Relaxed structures from a DFT study of interstitial H near the interface of pseudomorphic Si on Si0.75Ge0.25(001)

They can include metastable forms and reference structures, such as a clean host or a free molecule. Learned potentials proposed many of the starting structures, and made any amorphous part.

A periodic cell (Ge30HSi210, charge +1), relaxed in r2SCAN:
241
Lattice="12.287 0 0 0 12.287 0 0 0 32.6992" pbc="T T T"
Si 7.996 0.604 0.678
Si 11.677 1.873 0.683
Si 3.072 3.061 0.701
Si 6.749 4.327 0.68
Ge 10.447 5.527 0.705
Si 1.852 6.744 0.695
Si 5.527 7.998 0.694
Ge 9.214 9.218 0.702
Ge 0.644 10.404 0.678
Si 4.315 11.672 0.705
Si 2.434 4.895 2.04
Si 6.17 6.166 2.035
Ge 0.025 0.026 2.061
Si 3.699 1.226 2.059
Ge 7.386 2.466 2.061
Si 11.077 3.669 2.086
Si 9.848 7.377 2.1
Si 1.246 8.554 2.083
Si 4.909 9.826 2.065
Si 8.562 11.078 2.065
Si 1.888 0.615 3.437
Si 5.529 1.811 3.425
Si 9.254 3.058 3.446
Si 0.615 4.316 3.431
Ge 4.293 5.549 3.403
Si 7.992 6.773 3.408
Si 11.696 7.967 3.447
Si 3.073 9.208 3.427
Si 6.742 10.442 3.426
Ge 10.419 11.668 3.457
Si 9.837 1.25 4.838
Ge 1.226 2.458 4.831
Ge 4.921 3.659 4.825
Ge 8.621 4.926 4.815
Si 0.01 6.133 4.819
Si 3.65 7.381 4.802
Si 7.372 8.595 4.753
Si 11.085 9.799 4.79
Si 2.483 11.059 4.769
Si 6.154 12.285 4.789
Si 7.991 0.618 6.146
Si 4.306 11.683 6.12
Si 11.65 1.845 6.227
Si 3.07 3.087 6.227
Si 6.767 4.297 6.204
Si 10.484 5.518 6.207
Si 1.844 6.747 6.179
Ge 5.537 7.95 6.152
Ge 9.231 9.16 6.152
Ge 0.631 10.463 6.178
Si 3.648 1.195 7.505
Si 7.443 2.464 7.51
Si 1.223 8.579 7.532
Ge 4.934 9.862 7.544
Si 0.006 0.03 7.589
Si 11.065 3.689 7.585
Si 2.444 4.92 7.571
Si 6.157 6.112 7.572
Si 9.825 7.318 7.565
Ge 8.636 11.068 7.559
Si 5.641 1.559 8.686
Si 1.85 0.639 8.941
Si 9.227 3.056 8.95
Si 0.615 4.319 8.946
Si 4.282 5.574 8.905
Si 7.994 6.709 8.915
Ge 11.667 7.995 8.945
Ge 3.031 9.251 8.935
Si 6.797 10.403 8.927
Si 10.482 11.682 8.964
H 5.204 2.713 9.692
Si 9.838 1.222 10.302
Si 1.261 2.491 10.288
Si 8.577 4.896 10.285
Si 0.025 6.144 10.322
Ge 7.4 8.563 10.319
Si 11.06 9.856 10.346
Si 2.397 11.096 10.312
Ge 6.207 12.233 10.333
Ge 3.683 7.384 10.362
Si 4.811 3.996 10.55
Si 8.041 0.647 11.714
Ge 11.703 1.823 11.679
Si 6.799 4.352 11.744
Ge 10.421 5.57 11.669
Si 1.816 6.756 11.727
Si 5.555 7.97 11.728
Si 9.23 9.255 11.709
Si 0.612 10.45 11.7
Ge 4.251 11.699 11.691
Si 3.007 3.108 11.755
Si 3.657 1.264 13.082
Si 7.386 2.478 13.059
Ge 11.059 3.703 13.099
Si 2.442 4.955 13.114
Si 6.156 6.17 13.118
Si 9.793 7.419 13.065
Si 1.249 8.622 13.052
Ge 4.929 9.823 13.11
Si 8.614 11.083 13.075
Si 0.015 12.258 13.085
Si 1.846 0.591 14.432
Ge 11.663 8.033 14.429
Si 10.454 11.677 14.431
Ge 5.529 1.862 14.453
Si 9.181 3.111 14.452
Si 0.632 4.315 14.461
Si 4.302 5.548 14.457
Si 7.995 6.793 14.462
Si 3.05 9.206 14.466
Si 6.799 10.472 14.466
Ge 9.812 1.243 15.815
Ge 1.244 2.451 15.825
Si 4.918 3.731 15.834
Si 8.594 4.945 15.814
Ge 0.011 6.15 15.848
Si 3.693 7.384 15.82
Si 7.385 8.627 15.819
Si 11.049 9.876 15.829
Si 2.458 11.057 15.807
Si 6.146 12.277 15.833
Si 7.958 0.615 17.201
Si 11.667 1.856 17.209
Si 3.105 3.093 17.198
Si 6.763 4.328 17.176
Si 10.418 5.531 17.197
Si 1.88 6.779 17.206
Si 5.538 8.008 17.165
Si 9.22 9.234 17.18
Si 0.615 10.466 17.17
Si 4.294 11.675 17.168
Si 0.002 0.009 18.539
Si 3.698 1.236 18.529
Si 7.369 2.476 18.53
Si 11.053 3.699 18.546
Si 2.47 4.927 18.546
Si 6.147 6.167 18.528
Si 9.829 7.389 18.533
Si 1.235 8.625 18.53
Si 4.915 9.841 18.527
Si 8.597 11.066 18.541
Si 1.85 0.628 19.88
Si 5.534 1.854 19.886
Si 9.211 3.079 19.888
Si 0.617 4.315 19.885
Si 4.312 5.545 19.889
Si 7.987 6.776 19.884
Si 11.678 7.998 19.877
Si 3.076 9.232 19.884
Si 6.755 10.451 19.886
Si 10.445 11.68 19.886
Si 6.149 0.01 21.235
Si 9.831 1.236 21.236
Si 1.232 2.469 21.232
Si 4.92 3.698 21.236
Si 8.601 4.928 21.232
Si 0.004 6.158 21.233
Si 3.689 7.387 21.234
Si 7.371 8.612 21.239
Si 11.061 9.837 21.233
Si 2.463 11.074 21.234
Si 7.991 0.62 22.586
Si 11.676 1.852 22.581
Si 3.075 3.084 22.582
Si 6.763 4.309 22.585
Si 10.447 5.539 22.58
Si 1.847 6.77 22.583
Si 5.53 7.997 22.587
Si 9.218 9.223 22.585
Si 0.618 10.455 22.581
Si 4.305 11.685 22.584
Si 0.003 0.009 23.933
Si 3.689 1.24 23.933
Si 7.377 2.464 23.933
Si 11.062 3.696 23.931
Si 2.46 4.925 23.932
Si 6.146 6.152 23.934
Si 9.833 7.379 23.933
Si 1.232 8.612 23.933
Si 4.918 9.841 23.934
Si 8.606 11.066 23.937
Si 1.847 0.624 25.282
Si 5.533 1.85 25.282
Si 9.22 3.077 25.282
Si 0.618 4.31 25.282
Si 4.304 5.536 25.282
Si 7.992 6.763 25.283
Si 11.676 7.994 25.282
Si 3.076 9.225 25.282
Si 6.762 10.45 25.284
Si 10.449 11.681 25.285
Si 6.146 0.006 26.633
Si 9.835 1.236 26.636
Si 1.233 2.467 26.633
Si 4.919 3.692 26.631
Si 8.603 4.917 26.633
Si 0.003 6.151 26.634
Si 3.69 7.38 26.628
Si 7.379 8.606 26.631
Si 11.063 9.836 26.634
Si 2.462 11.068 26.631
Si 7.988 0.619 27.983
Si 11.679 1.851 27.985
Si 3.079 3.078 27.981
Si 6.76 4.302 27.983
Si 10.446 5.53 27.981
Si 1.85 6.765 27.98
Si 5.535 7.988 27.976
Si 9.22 9.222 27.983
Si 0.622 10.45 27.98
Si 4.304 11.679 27.983
Si 0.01 0.006 29.33
Si 3.691 1.236 29.335
Si 7.372 2.458 29.336
Si 11.063 3.691 29.339
Si 2.465 4.922 29.329
Si 6.141 6.144 29.329
Si 9.83 7.373 29.328
Si 1.238 8.608 29.33
Si 4.924 9.83 29.324
Si 8.605 11.065 29.334
Si 1.851 0.618 30.685
Si 5.531 1.846 30.693
Si 9.215 3.071 30.684
Si 0.627 4.306 30.681
Si 4.302 5.533 30.688
Si 7.982 6.761 30.674
Si 11.678 7.984 30.668
Si 3.089 9.212 30.678
Si 6.76 10.448 30.679
Si 10.454 11.683 30.677
Si 9.839 1.232 32.04
Si 1.236 2.462 32.035
Si 4.908 3.69 32.044
Si 8.581 4.914 32.02
Si 0.024 6.155 32.024
Si 3.69 7.373 32.045
Si 7.35 8.596 32.022
Si 11.062 9.828 32.001
Si 2.503 11.063 32.019
Si 6.149 12.286 32.039

A periodic cell (Ge30HSi210, charge +1), relaxed in r2SCAN:
241
Lattice="12.287 0 0 0 12.287 0 0 0 32.6992" pbc="T T T"
Si 7.989 0.609 0.681
Si 11.67 1.877 0.686
Si 3.065 3.07 0.7
Si 6.741 4.333 0.684
Ge 10.43 5.54 0.698
Si 1.845 6.76 0.697
Si 5.521 8.014 0.694
Ge 9.204 9.227 0.707
Ge 0.635 10.412 0.683
Si 4.311 11.678 0.704
Si 2.426 4.906 2.035
Si 6.173 6.183 2.028
Ge 0.011 0.03 2.071
Si 3.693 1.234 2.056
Ge 7.381 2.471 2.067
Si 11.049 3.679 2.072
Si 9.838 7.385 2.103
Si 1.24 8.568 2.093
Si 4.905 9.84 2.071
Si 8.554 11.087 2.073
Si 1.888 0.617 3.433
Si 5.52 1.807 3.427
Si 0.582 4.349 3.403
Ge 4.287 5.585 3.388
Si 7.986 6.78 3.417
Si 11.683 7.981 3.449
Si 3.069 9.233 3.437
Si 6.737 10.452 3.437
Si 9.246 3.063 3.457
Ge 10.404 11.681 3.474
Si 6.163 0.01 4.809
Ge 1.158 2.465 4.78
Ge 4.97 3.695 4.797
Ge 8.614 4.928 4.824
Si 12.28 6.15 4.822
Si 3.647 7.406 4.81
Si 7.368 8.602 4.763
Si 11.069 9.807 4.798
Si 2.474 11.079 4.795
Si 9.816 1.259 4.863
Si 2.957 3.395 6.013
Si 4.327 11.658 6.138
Si 7.974 0.641 6.191
Si 11.636 1.855 6.248
Si 6.781 4.298 6.241
Si 10.476 5.525 6.216
Si 1.82 6.803 6.174
Ge 5.54 7.945 6.164
Ge 9.222 9.166 6.169
Ge 0.615 10.474 6.186
H 3.261 2.227 7.047
Si 1.208 8.607 7.55
Si 12.285 0.029 7.597
Si 7.385 2.455 7.574
Si 11.054 3.696 7.596
Si 2.424 5.018 7.602
Si 6.146 6.111 7.588
Si 9.814 7.321 7.578
Ge 4.942 9.841 7.578
Ge 8.625 11.074 7.575
Si 3.798 0.933 7.799
Si 4.315 5.494 8.94
Si 7.986 6.708 8.93
Si 1.814 0.581 9.008
Si 5.594 1.858 8.992
Si 9.214 3.058 8.954
Si 0.612 4.301 8.952
Ge 11.662 7.985 8.957
Ge 3.034 9.213 8.96
Si 6.789 10.44 8.96
Si 10.476 11.681 8.979
Si 9.829 1.221 10.313
Si 1.275 2.478 10.311
Si 4.907 3.676 10.336
Si 8.569 4.887 10.301
Si 0.027 6.128 10.332
Ge 7.389 8.573 10.328
Ge 3.696 7.324 10.361
Si 11.056 9.847 10.358
Si 2.402 11.041 10.364
Ge 6.201 12.277 10.361
Si 8.048 0.627 11.744
Ge 11.701 1.81 11.683
Si 3.077 3.076 11.707
Si 6.754 4.293 11.69
Ge 10.419 5.553 11.674
Si 1.826 6.726 11.733
Si 5.553 7.941 11.733
Si 9.227 9.239 11.719
Si 0.602 10.415 11.73
Ge 4.267 11.674 11.72
Si 3.65 1.246 13.084
Si 7.392 2.473 13.057
Ge 11.062 3.689 13.106
Si 2.472 4.905 13.083
Si 6.154 6.114 13.087
Si 9.793 7.399 13.071
Si 1.25 8.585 13.067
Ge 4.931 9.789 13.121
Si 8.62 11.061 13.092
Si 0.014 12.243 13.094
Si 1.847 0.574 14.44
Ge 5.532 1.843 14.448
Si 0.655 4.291 14.444
Si 4.306 5.524 14.446
Si 7.983 6.759 14.445
Ge 11.661 8.007 14.438
Si 10.457 11.658 14.443
Si 9.182 3.097 14.456
Si 3.05 9.182 14.475
Si 6.799 10.447 14.473
Ge 9.811 1.228 15.819
Ge 1.244 2.435 15.828
Si 4.92 3.711 15.831
Si 8.595 4.929 15.816
Ge 0.02 6.119 15.843
Si 3.695 7.356 15.818
Si 7.385 8.595 15.813
Si 11.053 9.855 15.836
Si 2.457 11.038 15.811
Si 6.145 12.26 15.832
Si 7.956 0.598 17.201
Si 11.666 1.842 17.212
Si 3.107 3.078 17.197
Si 6.762 4.311 17.175
Si 10.423 5.512 17.194
Si 1.882 6.758 17.206
Si 5.538 7.987 17.164
Si 9.218 9.211 17.177
Si 0.617 10.449 17.176
Si 4.295 11.659 17.169
Si 3.698 1.22 18.529
Si 7.367 2.461 18.531
Si 11.052 3.683 18.549
Si 2.47 4.91 18.548
Si 6.147 6.149 18.529
Si 9.833 7.37 18.532
Si 1.237 8.606 18.532
Si 4.916 9.823 18.525
Si 8.596 11.047 18.538
Si 0.002 12.282 18.541
Si 1.849 0.616 19.881
Si 5.532 1.841 19.886
Si 9.209 3.066 19.89
Si 0.616 4.302 19.887
Si 4.311 5.531 19.89
Si 7.988 6.761 19.883
Si 11.678 7.985 19.878
Si 3.076 9.218 19.884
Si 6.754 10.437 19.885
Si 10.442 11.666 19.884
Si 9.828 1.223 21.235
Si 1.231 2.457 21.233
Si 4.918 3.685 21.237
Si 8.6 4.915 21.233
Si 0.003 6.145 21.234
Si 3.689 7.374 21.236
Si 7.371 8.599 21.238
Si 11.06 9.825 21.233
Si 2.462 11.061 21.234
Si 6.147 12.285 21.234
Si 7.988 0.61 22.586
Si 11.673 1.843 22.581
Si 3.072 3.075 22.583
Si 6.76 4.3 22.586
Si 10.445 5.53 22.581
Si 1.845 6.761 22.584
Si 5.529 7.987 22.587
Si 9.216 9.214 22.585
Si 0.616 10.446 22.581
Si 4.303 11.676 22.584
Si 0 0.002 23.933
Si 3.687 1.232 23.933
Si 7.375 2.456 23.934
Si 11.059 3.687 23.932
Si 2.457 4.918 23.934
Si 6.144 6.144 23.936
Si 9.831 7.371 23.934
Si 1.229 8.604 23.933
Si 4.916 9.832 23.934
Si 8.603 11.057 23.937
Si 1.843 0.62 25.282
Si 5.529 1.845 25.282
Si 9.217 3.072 25.283
Si 0.614 4.305 25.283
Si 4.3 5.531 25.283
Si 7.988 6.758 25.284
Si 11.672 7.989 25.283
Si 3.072 9.221 25.282
Si 6.758 10.445 25.284
Si 10.445 11.676 25.285
Si 6.142 0.003 26.633
Si 9.831 1.233 26.637
Si 1.229 2.463 26.634
Si 4.915 3.688 26.632
Si 8.599 4.914 26.634
Si 12.286 6.147 26.635
Si 3.685 7.377 26.629
Si 7.374 8.602 26.632
Si 11.059 9.833 26.634
Si 2.458 11.065 26.631
Si 7.984 0.619 27.982
Si 11.675 1.851 27.987
Si 3.074 3.078 27.983
Si 6.755 4.301 27.984
Si 10.441 5.53 27.983
Si 1.844 6.765 27.981
Si 5.528 7.989 27.976
Si 9.215 9.221 27.983
Si 0.617 10.45 27.981
Si 4.298 11.679 27.984
Si 0.005 0.006 29.332
Si 3.686 1.237 29.336
Si 7.367 2.459 29.336
Si 11.058 3.692 29.341
Si 2.459 4.923 29.331
Si 6.134 6.146 29.328
Si 9.824 7.374 29.329
Si 1.232 8.609 29.331
Si 4.918 9.832 29.324
Si 8.601 11.066 29.333
Si 1.845 0.621 30.686
Si 5.525 1.85 30.694
Si 9.209 3.073 30.685
Si 0.621 4.311 30.684
Si 4.296 5.538 30.69
Si 7.973 6.766 30.673
Si 11.67 7.989 30.67
Si 3.082 9.217 30.679
Si 6.753 10.453 30.678
Si 10.447 11.685 30.679
Si 6.144 0.004 32.04
Si 9.832 1.234 32.042
Si 1.229 2.466 32.036
Si 4.903 3.695 32.045
Si 8.569 4.919 32.016
Si 0.017 6.161 32.026
Si 3.684 7.381 32.047
Si 7.344 8.605 32.021
Si 11.054 9.832 32.005
Si 2.495 11.068 32.022

A periodic cell (Ge30HSi210, charge -1), relaxed in r2SCAN:
241
Lattice="12.287 0 0 0 12.287 0 0 0 32.6992" pbc="T T T"
Si 7.999 0.602 0.684
Si 11.677 1.871 0.704
Si 3.068 3.061 0.718
Si 6.747 4.326 0.695
Ge 10.445 5.52 0.724
Si 1.843 6.745 0.709
Si 5.527 8.006 0.704
Ge 9.208 9.223 0.716
Ge 0.635 10.412 0.701
Si 4.306 11.672 0.717
Si 6.169 6.175 2.042
Ge 0.032 0.035 2.099
Si 3.682 1.219 2.075
Ge 7.396 2.461 2.07
Si 11.091 3.669 2.113
Si 2.415 4.896 2.055
Si 9.842 7.378 2.11
Si 1.242 8.558 2.099
Si 4.902 9.83 2.082
Si 8.557 11.083 2.085
Si 5.528 1.804 3.414
Ge 4.286 5.559 3.393
Si 7.991 6.77 3.423
Si 6.734 10.453 3.448
Si 1.877 0.659 3.486
Si 9.26 3.061 3.463
Si 0.63 4.281 3.475
Si 11.687 7.968 3.458
Si 3.066 9.218 3.451
Ge 10.409 11.684 3.484
Si 6.141 0.007 4.816
Ge 4.954 3.672 4.777
Ge 8.621 4.924 4.836
Si 0.009 6.13 4.818
Si 3.648 7.383 4.817
Si 7.364 8.595 4.764
Si 11.076 9.802 4.803
Si 2.482 11.081 4.786
Si 9.828 1.263 4.878
Ge 1.372 2.512 4.955
Si 7.967 0.649 6.185
Si 11.684 1.864 6.209
Si 6.766 4.285 6.213
Si 10.49 5.518 6.212
Si 1.822 6.765 6.185
Ge 5.537 7.947 6.172
Ge 9.22 9.165 6.168
Ge 0.623 10.477 6.189
Si 4.293 11.695 6.161
Si 3.358 3.177 6.472
H 4.644 3.611 7.42
Si 1.216 8.593 7.538
Si 12.269 0.043 7.589
Si 3.683 1.16 7.606
Si 7.356 2.456 7.569
Si 11.05 3.676 7.585
Si 2.401 4.981 7.611
Si 6.13 6.093 7.573
Si 9.811 7.313 7.572
Ge 4.928 9.862 7.555
Ge 8.608 11.076 7.569
Si 1.828 0.614 8.941
Si 5.513 1.864 8.919
Si 9.2 3.053 8.931
Si 4.289 5.489 8.926
Si 7.969 6.707 8.913
Ge 11.66 7.989 8.947
Si 0.587 4.313 8.952
Ge 3.033 9.225 8.952
Si 6.768 10.45 8.952
Si 10.464 11.684 8.964
Ge 6.181 0.034 10.315
Si 9.816 1.224 10.302
Si 1.262 2.477 10.288
Si 4.902 3.674 10.31
Si 8.557 4.884 10.285
Si 0.014 6.136 10.331
Ge 3.702 7.331 10.346
Ge 7.378 8.578 10.311
Si 11.051 9.854 10.345
Si 2.394 11.08 10.318
Si 8.026 0.627 11.719
Ge 11.696 1.813 11.665
Si 3.071 3.082 11.685
Si 6.738 4.293 11.675
Ge 10.403 5.561 11.663
Si 1.826 6.739 11.717
Si 5.544 7.954 11.726
Si 9.218 9.243 11.703
Si 0.608 10.431 11.701
Ge 4.264 11.685 11.685
Si 7.387 2.475 13.04
Si 1.244 8.597 13.046
Si 3.642 1.249 13.061
Ge 11.053 3.691 13.088
Si 2.464 4.91 13.063
Si 6.147 6.119 13.071
Si 9.78 7.405 13.06
Ge 4.923 9.807 13.103
Si 8.611 11.07 13.075
Si 0.007 12.247 13.078
Si 1.843 0.577 14.423
Ge 5.524 1.847 14.429
Si 9.175 3.1 14.442
Si 0.647 4.296 14.426
Si 4.299 5.528 14.431
Si 7.972 6.764 14.436
Ge 11.655 8.016 14.42
Si 10.45 11.66 14.428
Si 3.045 9.189 14.459
Si 6.792 10.456 14.46
Ge 9.807 1.232 15.806
Ge 1.238 2.439 15.812
Si 4.914 3.714 15.816
Si 8.589 4.933 15.804
Ge 0.014 6.125 15.826
Si 3.689 7.361 15.803
Si 7.376 8.603 15.803
Si 11.046 9.859 15.824
Si 2.451 11.042 15.799
Si 6.14 12.268 15.821
Si 7.952 0.602 17.192
Si 11.662 1.845 17.2
Si 3.101 3.081 17.184
Si 6.756 4.313 17.164
Si 10.418 5.516 17.182
Si 1.876 6.762 17.193
Si 5.53 7.991 17.154
Si 9.211 9.215 17.167
Si 0.611 10.452 17.166
Si 4.29 11.662 17.158
Si 3.693 1.224 18.52
Si 7.363 2.464 18.523
Si 11.048 3.686 18.539
Si 2.465 4.913 18.538
Si 6.142 6.152 18.519
Si 9.828 7.373 18.522
Si 1.232 8.608 18.522
Si 4.91 9.826 18.517
Si 8.591 11.05 18.53
Si 12.284 12.285 18.532
Si 1.845 0.618 19.874
Si 5.528 1.843 19.879
Si 9.205 3.068 19.883
Si 0.613 4.303 19.879
Si 4.307 5.533 19.883
Si 7.984 6.762 19.875
Si 11.675 7.986 19.871
Si 3.072 9.22 19.877
Si 6.75 10.439 19.878
Si 10.438 11.668 19.878
Si 6.144 -0.001 21.229
Si 9.825 1.225 21.23
Si 1.228 2.458 21.228
Si 4.915 3.687 21.232
Si 8.596 4.917 21.229
Si 0 6.147 21.229
Si 3.686 7.375 21.23
Si 7.368 8.6 21.233
Si 11.057 9.826 21.228
Si 2.459 11.063 21.229
Si 7.985 0.61 22.583
Si 11.671 1.843 22.578
Si 3.07 3.075 22.58
Si 6.758 4.3 22.584
Si 10.443 5.53 22.578
Si 1.843 6.761 22.581
Si 5.527 7.987 22.584
Si 9.214 9.214 22.582
Si 0.613 10.445 22.578
Si 4.3 11.676 22.582
Si 12.286 0.001 23.932
Si 3.685 1.232 23.932
Si 7.373 2.455 23.933
Si 11.057 3.687 23.931
Si 2.456 4.917 23.933
Si 6.142 6.143 23.935
Si 9.829 7.371 23.933
Si 1.228 8.604 23.933
Si 4.915 9.832 23.933
Si 8.601 11.057 23.936
Si 1.842 0.618 25.283
Si 5.529 1.843 25.284
Si 9.215 3.071 25.284
Si 0.613 4.302 25.284
Si 4.299 5.529 25.285
Si 7.987 6.756 25.285
Si 11.672 7.987 25.284
Si 3.072 9.218 25.283
Si 6.757 10.443 25.286
Si 10.444 11.674 25.286
Si 6.142 0 26.636
Si 9.831 1.231 26.639
Si 1.229 2.461 26.637
Si 4.915 3.686 26.636
Si 8.599 4.911 26.637
Si 12.286 6.144 26.637
Si 3.685 7.374 26.633
Si 7.374 8.6 26.636
Si 11.059 9.83 26.637
Si 2.459 11.062 26.634
Si 7.985 0.616 27.987
Si 11.675 1.847 27.991
Si 3.074 3.074 27.989
Si 6.755 4.298 27.991
Si 10.442 5.526 27.988
Si 1.844 6.76 27.986
Si 5.529 7.984 27.983
Si 9.215 9.218 27.988
Si 0.618 10.445 27.985
Si 4.299 11.675 27.989
Si 0.009 0.002 29.336
Si 3.688 1.233 29.344
Si 7.369 2.455 29.345
Si 11.059 3.688 29.348
Si 2.46 4.918 29.339
Si 6.136 6.141 29.339
Si 9.824 7.37 29.335
Si 1.232 8.603 29.338
Si 4.918 9.827 29.332
Si 8.603 11.064 29.34
Si 1.847 0.615 30.696
Si 5.527 1.845 30.704
Si 9.213 3.068 30.695
Si 0.622 4.304 30.693
Si 4.298 5.531 30.701
Si 7.978 6.759 30.685
Si 11.67 7.983 30.679
Si 3.082 9.209 30.688
Si 6.755 10.45 30.685
Si 10.454 11.681 30.684
Si 1.234 2.46 32.049
Si 8.578 4.913 32.032
Si 0.016 6.154 32.035
Si 7.347 8.601 32.029
Si 11.059 9.829 32.014
Si 2.495 11.059 32.031
Si 9.844 1.229 32.05
Si 4.904 3.688 32.059
Si 3.684 7.373 32.059
Si 6.145 12.284 32.052
